Relaxed structures from a DFT study of interstitial F at the coincidence interface of B20 CoSi(001) with O-terminated α-quartz SiO2(0001)

They can include metastable forms and reference structures, such as a clean host or a free molecule. Learned potentials proposed many of the starting structures, and made any amorphous part.

A periodic cell (Co81FO84Si116, net moment 17.3 μB), relaxed in r2SCAN with the first 53 atoms held:
282
Lattice="8.7644 0 0 -4.3822 17.5288 0 0.4487 0.4788 22.386" pbc="T T T"
Si 4.961 2.106 0.055
Si 5.24 7.024 0.192
Co 1.742 8.999 0.379
Si 0.798 11.449 0.407
Si 0.875 2.585 0.453
Si -3.545 15.672 0.505
Si 0.904 15.664 0.513
Co 1.72 0.313 0.612
Co 6.08 4.742 0.554
Co 1.71 4.808 0.555
Si 0.775 6.864 0.585
Co 6.117 9.206 0.722
Co 1.696 13.531 0.729
Co 6.09 0.322 0.773
Co -2.66 13.545 0.801
Si -0.496 4.602 1.247
Si 8.269 0.207 1.279
Si -0.508 8.976 1.32
Si 3.877 13.313 1.329
Si 3.868 0.141 1.441
Co 3.057 2.437 1.383
Si 3.843 4.599 1.356
Co -1.408 6.84 1.446
Co 3.075 6.915 1.446
Si 3.875 9.056 1.356
Co -1.292 11.284 1.366
Si -0.504 13.457 1.439
Co 7.423 2.461 1.516
Co 2.893 11.208 1.535
Co -1.381 15.606 1.588
Co 3.031 15.618 1.562
Si 5.923 9.866 20.24
Si 1.779 1.91 20.289
Si 1.935 6.838 20.293
Si 1.665 12.05 20.29
Si -2.712 14.77 20.303
Si 1.408 17.558 20.334
Si 5.902 5.007 20.362
O 5.599 11.293 20.96
O 2.257 5.487 21.055
O 2.32 0.68 21.152
O 5.605 1.396 21.216
O 0.958 2.953 21.24
O -2.026 13.551 21.185
O 5.63 6.295 21.336
O 5.339 15.816 21.296
O 1.158 16.252 21.252
O 1.503 8 21.426
O 6.083 8.739 21.401
O 1.635 10.843 21.438
O 1.351 13.187 21.415
O 6.093 3.86 21.544
Si -2.283 12.115 22.076
Co 0.81 1.566 2.695
Si 1.698 3.802 2.697
Si 6.054 3.776 2.72
Co 0.816 5.938 2.721
Co 5.178 5.919 2.671
Si 1.674 8.185 2.699
Si 6.043 8.153 2.748
Co 0.757 10.286 2.698
Co 5.188 1.581 2.752
Co 5.187 10.332 2.788
Si -2.737 12.507 2.773
Si 1.646 12.545 2.796
Co 0.79 14.71 2.849
Co 5.143 14.695 2.796
Si -2.723 16.946 2.778
Si 1.687 16.934 2.81
Si -1.339 5.955 3.538
Si 3.047 5.971 3.547
Si -1.364 10.344 3.541
Si 3.039 1.596 3.556
Si 7.437 1.588 3.581
Co -0.423 3.723 3.619
Co 3.922 3.713 3.614
Co -0.448 8.097 3.635
Co 3.934 8.095 3.635
Si 3.028 10.329 3.576
Si -1.361 14.729 3.64
Si 3.033 14.732 3.629
Co -0.458 12.476 3.674
Co 3.9 12.473 3.701
Co -0.437 16.875 3.707
Co 3.943 16.886 3.679
Co 1.723 0.292 4.918
Co 6.106 0.284 4.937
Co 1.744 4.639 4.889
Co 6.117 4.633 4.881
Si 0.863 6.775 4.947
Si 5.242 6.762 4.937
Co 1.726 9.035 4.902
Co 6.089 9.018 4.905
Co -2.671 13.41 4.932
Si 0.861 2.421 4.961
Si 5.228 2.415 4.963
Si 0.836 11.149 4.974
Si 5.243 11.167 4.983
Co 1.722 13.397 4.955
Si -3.55 15.556 5.008
Si 0.846 15.558 5.061
Si -0.51 4.609 5.742
Si 3.838 0.213 5.841
Si 8.232 0.214 5.818
Co 2.995 2.437 5.846
Co 7.363 2.454 5.803
Si 3.873 4.583 5.753
Co -1.388 6.828 5.783
Co 2.998 6.825 5.808
Si -0.537 8.981 5.759
Si 3.857 8.963 5.772
Co -1.388 11.214 5.844
Si -0.506 13.357 5.809
Si 3.855 13.372 5.824
Co -1.405 15.632 5.839
Co 2.943 11.245 5.866
Co 2.972 15.623 5.867
Co 0.775 1.541 7.08
Co 5.18 1.504 7.085
Co 0.834 5.903 7.096
Co 5.177 5.904 7.079
Si 6.05 8.144 7.114
Co 0.817 10.238 7.095
Co 5.137 10.29 7.105
Co 5.148 14.703 7.147
Si 6.069 3.731 7.186
Si 1.689 3.757 7.161
Si 1.694 8.121 7.165
Si -2.732 12.528 7.187
Co 0.822 14.683 7.209
Si -2.738 16.919 7.215
Si 1.645 16.934 7.322
Si 1.654 12.486 7.405
Si -1.396 14.636 7.811
Si 7.361 1.529 7.923
Co -0.441 3.798 7.943
Si 3.033 5.947 7.937
Si 7.446 6 7.93
Si 3.124 1.575 8.038
Co 3.923 3.722 7.961
Co -0.448 8.094 7.963
Co 3.904 8.097 8.048
Si 2.997 10.303 7.962
Si -1.257 10.403 8.027
Co 3.92 12.474 8.005
Co -0.548 12.566 8.024
Si 3.002 14.714 7.959
Co 3.878 16.94 8.074
Co -0.515 16.794 8.245
Co 1.683 0.381 9.236
Co 6.145 4.718 9.214
Co 6.132 9.066 9.179
Si 5.314 6.823 9.341
Si 0.658 2.364 9.369
Co 1.697 4.647 9.392
Co 1.735 8.954 9.381
Co -2.726 13.405 9.351
Si 0.822 6.808 9.476
Si 5.235 11.139 9.459
Co 0.664 11.159 9.521
Co 1.766 16.029 9.493
Co 1.983 13.441 9.574
Co 5.526 0.778 9.682
Si -2.483 15.72 9.668
Co 7.145 2.654 9.806
Co -0.258 14.533 9.768
Si 4.023 4.733 9.927
Co 4.122 15.151 9.851
Si -0.517 9.104 10.032
Co 2.957 11.114 10.006
Si 7.824 0.285 10.214
Co 3.115 2.465 10.194
Si -0.56 4.749 10.152
Co 3.047 6.772 10.16
Co -1.324 6.974 10.16
Si 4.018 9.086 10.16
Si -1.051 12.368 10.405
Si -0.84 17.654 10.521
Si 4.079 12.971 10.587
Si 1.647 14.767 11.34
Si 5.737 2.168 11.441
Si 1.615 4.255 11.536
Si 1.628 10.054 11.454
O 4.061 8.117 11.587
O 8.308 0.252 11.818
F 1.558 2.648 11.869
O 4.325 2.857 12.038
O 0.057 4.756 11.987
O 7.121 6.746 12.023
O -1.325 12.075 12.014
O 0.161 14.882 12.08
O -1.148 17.089 12.063
O 4.336 12.851 12.217
O 0.17 9.965 12.266
O 2.623 4.692 12.748
O 2.597 14.774 12.665
O 2.518 9.743 12.812
O 6.515 1.871 12.858
Si -0.69 5.948 12.981
Si 3.644 8.628 13.097
Si -0.569 11.146 13.106
Si -0.489 16.008 13.078
Si 7.869 1.013 13.185
Si 3.667 3.589 13.365
Si 3.661 13.767 13.358
O 0.515 6.808 13.625
O 0.229 1.981 13.827
O 4.896 9.296 13.824
O 0.491 12.068 13.898
O 3.044 7.431 14
O 4.762 14.69 14.046
O 0.59 16.799 13.965
O 7.366 5.071 14.132
O -1.52 10.388 14.138
O -1.478 15.218 14.062
O 2.872 2.495 14.235
O 4.795 4.368 14.167
O 3.111 17.468 14.328
O 2.962 12.818 14.451
Si 1.654 7.039 14.746
Si 1.445 2.059 14.89
Si 6.052 9.625 14.886
Si 6.136 4.584 15.044
Si -2.686 14.636 14.953
Si 1.599 12.229 15.065
Si 1.741 17.055 15.066
O 1.605 0.589 15.516
O -2.415 13.124 15.479
O 1.856 5.682 15.59
O 6.555 8.241 15.56
O 6.522 3.191 15.745
O 1.212 8.242 15.736
O 1.937 10.794 15.709
O 2.058 15.681 15.842
O 1.107 3.163 16.015
O 5.519 10.637 16.028
O 5.633 0.707 16.065
O 5.816 5.73 16.129
O 1.044 13.256 16.19
O -2.952 15.559 16.237
Si 1.457 9.564 16.63
Si 5.869 12.094 16.641
Si 1.434 4.585 16.704
Si 6.085 7.206 16.717
Si -2.997 17.088 16.736
Si 5.972 2.106 16.815
Si 1.459 14.646 16.922
O 4.693 7.731 17.334
O 4.506 12.607 17.335
O 0.074 9.988 17.351
O 4.644 2.713 17.501
O 0.076 5.033 17.456
O 4.34 17.309 17.467
O 0.146 15.315 17.566
O 2.682 4.473 17.719
O 2.596 9.296 17.736
O -1.693 11.946 17.722
O -1.726 17.277 17.704
O 7.238 7.109 17.846
O 7.14 1.876 17.901
O 2.605 14.344 18.024
Si 3.795 8.486 18.437
Si -0.634 10.95 18.434
Si 3.767 3.598 18.535
Si -0.671 16.358 18.5
Si 8.15 0.812 18.587
Si -0.549 6.029 18.564
Si 3.778 13.368 18.557
O 0.686 1.557 19.144
O 0.352 17.436 19.127
O 4.721 9.544 19.235
O 0.475 11.833 19.221
O 4.758 4.628 19.321
O 0.657 6.798 19.285
O 4.91 14.198 19.329
O 3.204 7.411 19.467
O -1.429 9.999 19.475
O 3.062 12.272 19.528
O -1.484 15.432 19.528
O 3.04 2.639 19.577
O 7.316 5.185 19.619
O 2.915 17.563 19.723

A slab (Co81FO84Si116, net moment 17 μB), relaxed in r2SCAN with the first 53 atoms held:
282
Lattice="8.7644 0 0 -4.3822 17.5288 0 0 0 35.24" pbc="T T F"
Si 1.779 1.91 15.223
Si 1.935 6.838 15.227
Si 5.923 9.866 15.174
Si 1.665 12.05 15.224
Si -2.712 14.77 15.237
Si 5.79 0.029 15.268
Si 5.902 5.007 15.296
O 5.599 11.293 15.894
O 2.257 5.487 15.989
O 2.32 0.68 16.086
O -2.026 13.551 16.119
O 5.605 1.396 16.151
O 0.958 2.953 16.174
O -3.425 15.816 16.23
O 1.158 16.252 16.186
O 5.63 6.295 16.271
O 6.083 8.739 16.335
O 1.351 13.187 16.349
O 1.503 8 16.36
O 1.635 10.843 16.373
O 6.093 3.86 16.478
Si -2.283 12.115 17.011
Si 5.41 2.585 17.376
Si 5.689 7.503 17.513
Co 2.191 9.478 17.699
Si 1.246 11.928 17.727
Si 1.324 3.064 17.773
Si 1.353 16.142 17.834
Si -3.097 16.15 17.826
Co 2.169 0.791 17.932
Co 6.529 5.221 17.875
Co 2.159 5.287 17.875
Si 1.224 7.343 17.906
Co -2.199 9.685 18.043
Co 2.145 14.01 18.05
Co 6.538 0.801 18.093
Co -2.212 14.024 18.121
Si -0.047 0.686 18.599
Si -0.047 5.081 18.567
Si -0.059 9.455 18.641
Si 4.325 13.792 18.649
Co 3.506 2.916 18.703
Si 4.292 5.077 18.677
Si 4.324 9.534 18.676
Co -0.844 11.763 18.687
Si 4.316 0.619 18.761
Co 7.871 2.94 18.836
Co -0.959 7.318 18.767
Co 3.523 7.393 18.766
Si -0.055 13.936 18.759
Co 3.342 11.687 18.855
Co -0.933 16.084 18.909
Co 3.48 16.097 18.883
O 3.847 3.49 6.537
O -0.758 5.776 6.502
O 3.69 8.124 6.607
O -0.445 11.117 6.554
O -0.411 16.079 6.57
O 7.139 1.264 6.729
O 3.514 12.849 6.778
O 6.396 2.261 7.75
O 1.089 4.451 7.741
O 1.152 9.533 7.78
O 1.085 14.438 7.924
O 2.406 15.053 7.934
O 2.387 5.026 8.043
Si -0.182 5.532 7.991
Si 3.531 3.782 8.1
Si 3.532 8.796 8.069
O 2.458 10.094 8.082
Si -0.071 10.657 8.053
Si 3.467 13.755 8.11
Si -0.098 15.622 8.083
Si 7.649 1.361 8.265
O 4.855 14.466 8.527
O 0.3 1.996 8.612
O 4.868 9.464 8.672
O 0.43 6.808 8.76
O -1.312 9.946 8.796
O -1.333 14.913 8.838
O 2.893 2.528 8.909
O 4.757 4.416 8.936
O 7.414 4.904 8.916
O 0.469 11.811 9.041
O 0.447 16.805 9.042
O 3.004 7.637 9.069
O 7.361 0.178 9.31
O 2.985 12.823 9.344
Si 6.145 9.566 9.644
Si -2.713 14.602 9.598
Si 1.506 2.206 9.67
Si 6.117 4.526 9.793
Si 1.615 7.203 9.771
Si 1.658 12.229 10.036
Si 1.662 17.111 10.046
O 6.436 8.158 10.389
O -2.514 13.236 10.442
O 1.638 0.86 10.53
O 6.432 3.108 10.526
O 1.103 8.471 10.634
O -3.092 15.772 10.644
O 1.169 3.43 10.67
O 1.902 5.991 10.799
O 5.816 10.663 10.792
O 2.12 15.776 10.826
O 5.874 5.643 10.945
O 2.119 10.943 10.902
O 5.527 0.692 11.108
O 1.066 13.345 11.057
Si -2.834 12.093 11.517
Si -2.983 17.127 11.493
Si 1.475 4.681 11.625
Si 6.089 7.115 11.559
Si 1.509 9.652 11.632
Si 5.982 2.113 11.721
Si 1.546 14.667 11.843
O 4.738 7.594 12.314
O 4.556 12.424 12.313
O 0.133 10.046 12.376
O 4.413 17.273 12.369
O 4.738 2.748 12.519
O 0.106 4.937 12.454
O -1.689 17.075 12.457
O 2.696 4.409 12.642
O -1.652 12.007 12.638
O 0.278 15.27 12.625
O 7.242 1.889 12.716
O -1.479 7.052 12.666
O 2.624 9.182 12.694
O 2.724 14.286 12.887
Si 8.183 0.792 13.449
Si 3.842 8.4 13.371
Si -0.636 11.01 13.387
Si -0.648 16.324 13.415
Si 3.782 3.595 13.49
Si -0.536 6.008 13.468
Si 3.834 13.28 13.466
O 0.699 1.52 14.086
O 0.284 17.456 14.109
O 0.655 6.791 14.223
O 4.75 9.491 14.162
O 0.442 11.906 14.204
O 4.72 4.652 14.303
O 4.942 14.136 14.266
O -1.427 10.052 14.434
O 3.053 2.633 14.54
O 3.241 7.379 14.455
O 3.068 12.245 14.478
O -1.494 15.453 14.476
O 7.267 0.054 14.585
O 7.303 5.21 14.55
Co 1.252 2.034 20.024
Si 6.475 4.247 20.007
Si 2.146 4.277 20.018
Co 5.618 6.394 20.034
Si 2.136 8.649 20.029
Co 1.222 10.751 19.994
Co 5.621 2.049 20.086
Co 1.255 6.406 20.055
Si 6.48 8.626 20.067
Co 5.625 10.807 20.118
Si -2.286 12.99 20.098
Si 2.109 13.036 20.115
Co -3.166 15.181 20.121
Si -2.279 17.413 20.116
Si 2.131 17.414 20.126
Co 1.24 15.19 20.17
Si 3.477 2.074 20.885
Si 7.874 2.07 20.901
Co 4.372 4.194 20.947
Si -0.893 6.438 20.858
Si 3.49 6.447 20.876
Si -0.912 10.831 20.862
Si 3.487 10.824 20.913
Si 3.49 15.206 20.947
Co 0.022 4.188 20.967
Co 0.008 8.587 20.969
Co 4.383 8.582 20.976
Co 0.008 12.945 21.002
Co 4.361 12.95 21.035
Si -0.914 15.203 20.968
Co 0.011 17.351 21.043
Co 4.376 17.357 21.03
Co 2.176 5.114 22.219
Co 6.563 5.112 22.181
Co -2.209 9.499 22.226
Co 2.173 9.525 22.217
Co 2.165 0.757 22.252
Co 6.57 0.762 22.27
Si 1.308 2.881 22.302
Si 5.666 2.891 22.29
Si 1.308 7.249 22.267
Si 5.69 7.247 22.274
Si 1.289 11.634 22.32
Si 5.705 11.645 22.331
Co -2.212 13.878 22.273
Co 2.192 13.882 22.279
Si -3.091 16.021 22.34
Si 1.299 16.031 22.371
Si -0.075 5.085 23.085
Si 4.309 5.068 23.091
Co -0.942 7.313 23.123
Co 3.447 7.302 23.131
Si -0.088 9.473 23.102
Si 4.322 9.45 23.115
Si -0.07 13.838 23.14
Si -0.072 0.695 23.163
Si 4.271 0.692 23.173
Co 3.437 2.929 23.171
Co 7.789 2.953 23.154
Co -0.926 11.683 23.19
Co 3.417 11.706 23.187
Si 4.326 13.835 23.169
Co -0.97 16.103 23.186
Co 3.428 16.078 23.204
Co 5.601 2.012 24.414
Co 1.244 6.381 24.409
Co 5.629 6.375 24.411
Si 2.149 8.606 24.437
Co 1.28 10.727 24.446
Co 1.234 2.018 24.457
Si 2.118 4.237 24.494
Si 6.505 4.263 24.524
Si 6.513 8.614 24.491
Co 5.631 10.758 24.452
Co 1.301 15.13 24.472
Co -3.149 15.154 24.49
Si -2.231 12.995 24.57
Si 2.146 12.967 24.633
Si -2.288 17.382 24.614
Si 2.102 17.388 24.599
Si -0.918 15.151 25.202
Si 3.468 2.076 25.343
Si 7.871 2.111 25.301
Co -0.013 4.243 25.332
Co 4.373 4.222 25.342
Si 3.518 6.44 25.309
Si -0.878 6.459 25.303
Co 4.387 8.547 25.337
Co -0.007 8.601 25.286
Si 3.513 10.823 25.347
Co -0.017 13.022 25.343
Si -0.792 10.871 25.44
Co 4.413 12.95 25.39
Si 3.525 15.115 25.405
Co 4.307 17.387 25.365
Co -0.034 17.352 25.457
Co 6.477 0.998 26.639
Co 2.171 5.161 26.578
Co 6.554 5.205 26.614
Si 1.293 7.334 26.639
Co 2.238 9.426 26.561
Co -2.208 9.505 26.582
Co 2.137 0.798 26.705
Co -2.193 13.931 26.76
Co 2.2 16.273 26.785
Si 1.247 2.967 26.889
Si 5.655 7.287 26.926
Si 5.763 11.63 26.909
Co 2.15 13.711 26.857
Si 5.623 3.084 27.014
Co 1.083 11.435 27.01
Co 0.213 15.155 27.096
Co -3.913 16.035 27.326
Si -0.123 0.852 27.442
Co 7.835 3.017 27.449
Si -1.633 16.291 27.377
Si 4.362 0.9 27.502
Co 3.427 3.021 27.474
Si 4.3 5.17 27.531
Co 3.411 7.31 27.494
Co -0.85 7.362 27.486
Si 4.397 9.442 27.511
Si -0.128 9.513 27.47
Co 3.561 11.611 27.473
Si -0.081 5.099 27.588
Si -0.29 13.039 27.628
Si 4.452 13.665 27.63
Si 2.233 10.393 28.618
Si 2.881 15.222 28.608
Si 1.622 6.315 28.747
F 1.934 9.87 30.085

A slab (Co81FO84Si116, net moment 18.7 μB), relaxed in r2SCAN with the first 53 atoms held:
282
Lattice="8.7644 0 0 -4.3822 17.5288 0 0 0 35.24" pbc="T T F"
Si 1.779 1.91 15.223
Si 1.935 6.838 15.227
Si 5.923 9.866 15.174
Si 1.665 12.05 15.224
Si -2.712 14.77 15.237
Si 5.79 0.029 15.268
Si 5.902 5.007 15.296
O 5.599 11.293 15.894
O 2.257 5.487 15.989
O 2.32 0.68 16.086
O -2.026 13.551 16.119
O 5.605 1.396 16.151
O 0.958 2.953 16.174
O -3.425 15.816 16.23
O 1.158 16.252 16.186
O 5.63 6.295 16.271
O 6.083 8.739 16.335
O 1.351 13.187 16.349
O 1.503 8 16.36
O 1.635 10.843 16.373
O 6.093 3.86 16.478
Si -2.283 12.115 17.011
Si 5.41 2.585 17.376
Si 5.689 7.503 17.513
Co 2.191 9.478 17.699
Si 1.246 11.928 17.727
Si 1.324 3.064 17.773
Si 1.353 16.142 17.834
Si -3.097 16.15 17.826
Co 2.169 0.791 17.932
Co 6.529 5.221 17.875
Co 2.159 5.287 17.875
Si 1.224 7.343 17.906
Co -2.199 9.685 18.043
Co 2.145 14.01 18.05
Co 6.538 0.801 18.093
Co -2.212 14.024 18.121
Si -0.047 0.686 18.599
Si -0.047 5.081 18.567
Si -0.059 9.455 18.641
Si 4.325 13.792 18.649
Co 3.506 2.916 18.703
Si 4.292 5.077 18.677
Si 4.324 9.534 18.676
Co -0.844 11.763 18.687
Si 4.316 0.619 18.761
Co 7.871 2.94 18.836
Co -0.959 7.318 18.767
Co 3.523 7.393 18.766
Si -0.055 13.936 18.759
Co 3.342 11.687 18.855
Co -0.933 16.084 18.909
Co 3.48 16.097 18.883
O 3.842 3.486 6.535
O -0.763 5.772 6.503
O 3.689 8.121 6.608
O -0.448 11.111 6.552
O -0.411 16.072 6.567
O 7.14 1.261 6.728
O 3.516 12.847 6.776
O 6.398 2.26 7.748
O 1.092 4.451 7.735
O 1.151 9.532 7.778
O 1.088 14.438 7.922
O 2.409 15.052 7.929
O 2.389 5.023 8.045
Si -0.181 5.529 7.989
Si 3.532 3.779 8.099
Si 3.532 8.794 8.068
O 2.457 10.092 8.08
Si -0.072 10.655 8.052
Si 3.468 13.752 8.109
Si -0.096 15.62 8.08
Si 7.651 1.359 8.264
O 4.857 14.463 8.527
O 0.302 1.995 8.61
O 4.867 9.463 8.671
O 0.431 6.807 8.758
O -1.313 9.945 8.796
O -1.33 14.911 8.838
O 2.895 2.525 8.909
O 4.76 4.412 8.931
O 7.416 4.901 8.916
O 0.469 11.81 9.039
O 0.45 16.804 9.037
O 3.004 7.636 9.07
O 7.363 0.178 9.311
O 2.985 12.822 9.341
Si 6.144 9.565 9.643
Si -2.711 14.601 9.597
Si 1.508 2.206 9.669
Si 6.118 4.523 9.791
Si 1.614 7.204 9.77
Si 1.657 12.229 10.034
Si 1.662 17.111 10.044
O 6.435 8.158 10.389
O -2.511 13.236 10.444
O 1.636 0.862 10.533
O 6.433 3.107 10.526
O 1.1 8.475 10.629
O -3.09 15.773 10.641
O 1.171 3.433 10.665
O 1.897 5.995 10.803
O 5.814 10.664 10.79
O 2.12 15.776 10.826
O 5.873 5.642 10.941
O 2.118 10.945 10.903
O 5.525 0.692 11.106
O 1.066 13.346 11.054
Si -2.833 12.092 11.517
Si -2.981 17.127 11.493
Si 1.476 4.681 11.624
Si 6.092 7.113 11.558
Si 1.51 9.652 11.63
Si 5.983 2.111 11.72
Si 1.546 14.667 11.842
O 4.743 7.589 12.318
O 4.557 12.423 12.313
O 0.137 10.042 12.38
O 4.415 17.268 12.372
O 4.742 2.745 12.522
O 0.11 4.93 12.459
O -1.686 17.074 12.455
O 2.701 4.408 12.636
O -1.651 12.003 12.637
O 0.279 15.269 12.626
O 7.245 1.885 12.712
O -1.473 7.047 12.66
O 2.628 9.177 12.686
O 2.724 14.284 12.886
Si 8.184 0.789 13.449
Si 3.844 8.398 13.37
Si -0.634 11.008 13.387
Si -0.647 16.323 13.415
Si 3.783 3.593 13.489
Si -0.534 6.005 13.468
Si 3.835 13.279 13.466
O 0.699 1.519 14.087
O 0.284 17.456 14.109
O 0.655 6.79 14.223
O 4.75 9.492 14.162
O 0.442 11.906 14.205
O 4.72 4.652 14.304
O 4.942 14.136 14.267
O -1.427 10.05 14.435
O 3.052 2.633 14.538
O 7.303 5.21 14.55
O 3.241 7.38 14.456
O 3.068 12.244 14.478
O -1.495 15.453 14.475
O 7.267 0.053 14.586
Co 1.253 2.034 20.025
Si 6.475 4.248 20.01
Si 2.145 4.279 20.019
Co 5.616 6.394 20.035
Si 2.134 8.646 20.029
Co 1.222 10.747 19.996
Co 5.622 2.051 20.088
Co 1.256 6.412 20.053
Si 6.479 8.624 20.067
Co 5.627 10.803 20.119
Si -2.287 12.99 20.096
Si 2.111 13.036 20.114
Co -3.164 15.185 20.117
Si -2.277 17.416 20.117
Si 2.131 17.415 20.126
Co 1.242 15.19 20.17
Si 3.477 2.074 20.887
Si 7.875 2.074 20.904
Si -0.894 6.433 20.857
Si 3.485 6.445 20.877
Si -0.912 10.83 20.862
Si 3.489 10.82 20.908
Si 3.493 15.204 20.945
Co 0.022 4.191 20.962
Co 4.371 4.193 20.951
Co 0.006 8.585 20.974
Co 4.381 8.578 20.98
Co 0.009 12.944 20.998
Co 4.361 12.947 21.033
Si -0.912 15.205 20.966
Co 0.009 17.353 21.041
Co 4.379 17.36 21.031
Co 2.178 5.117 22.227
Co 6.555 5.113 22.186
Co -2.203 9.499 22.23
Co 2.183 9.522 22.215
Co 2.168 0.762 22.259
Co 6.568 0.761 22.265
Si 1.308 2.887 22.3
Si 5.666 2.89 22.298
Si 1.305 7.248 22.276
Si 5.686 7.246 22.276
Si 1.287 11.625 22.305
Si 5.71 11.646 22.328
Co -2.206 13.878 22.265
Co 2.196 13.875 22.282
Si -3.081 16.026 22.332
Si 1.299 16.032 22.369
Si -0.074 5.085 23.081
Si 4.309 5.07 23.094
Co -0.949 7.312 23.119
Co 3.436 7.306 23.139
Si 4.319 9.442 23.124
Si -0.089 9.455 23.116
Si -0.07 13.838 23.131
Si -0.081 0.699 23.165
Si 4.281 0.69 23.177
Co 3.44 2.927 23.186
Co 7.79 2.952 23.151
Co -0.931 11.68 23.188
Co 3.429 11.696 23.191
Si 4.332 13.835 23.16
Co -0.955 16.104 23.19
Co 3.419 16.084 23.188
Co 1.248 2.012 24.447
Co 5.602 2.006 24.423
Co 1.245 6.383 24.417
Co 5.618 6.382 24.418
Co 1.285 10.709 24.402
Co 5.616 10.764 24.449
Si 2.124 4.257 24.487
Si 6.499 4.261 24.52
Si 2.151 8.599 24.508
Si 6.53 8.626 24.51
Co 1.285 15.137 24.481
Co -3.136 15.161 24.46
Si 2.115 12.931 24.576
Si -2.233 13.002 24.564
Si -2.287 17.366 24.604
Si 2.111 17.396 24.615
Si -0.933 15.144 25.212
Si 7.858 2.117 25.298
Co -0.017 4.254 25.33
Si -0.887 6.466 25.273
Si 3.506 6.454 25.314
Co 0.019 8.595 25.307
Co 4.391 8.57 25.328
Co -0.041 13.028 25.325
Si 3.481 2.074 25.363
Co 4.367 4.222 25.358
Si 3.469 10.801 25.369
Si -0.766 10.857 25.433
Co 4.424 12.912 25.386
Si 3.561 15.176 25.357
Co 4.3 17.391 25.371
Co -0.015 17.333 25.503
Co 2.146 5.174 26.591
Co 6.534 5.193 26.605
Co 2.195 9.413 26.626
Co -2.168 9.544 26.578
Co 2.265 13.802 26.612
Co 2.161 0.728 26.703
Co 6.488 1.044 26.681
Si 1.274 2.842 26.651
Co -2.204 13.929 26.777
Co 2.225 16.311 26.823
Si 1.279 7.308 26.865
Si 5.665 7.331 26.914
Co 1.092 11.445 26.879
Si 5.733 11.615 26.944
Si 5.638 3.11 27.03
Co 0.247 15.063 27.112
Co -0.914 7.398 27.343
Co -3.926 15.992 27.395
Si -1.622 16.222 27.401
Si -0.125 0.805 27.455
Si 4.358 0.963 27.522
Co 7.951 3.048 27.521
Co 3.364 3.061 27.512
Si 4.309 5.186 27.524
Si -0.086 5.27 27.507
Co 3.487 7.34 27.468
Si 4.378 9.478 27.506
Co 3.476 11.634 27.49
Si -0.078 9.57 27.642
Si -0.416 12.904 27.61
Si 4.427 13.659 27.622
Si 2.604 15.072 28.638
Si 1.502 3.947 28.727
Si 1.809 12.786 28.66
F -0.067 9.628 29.262
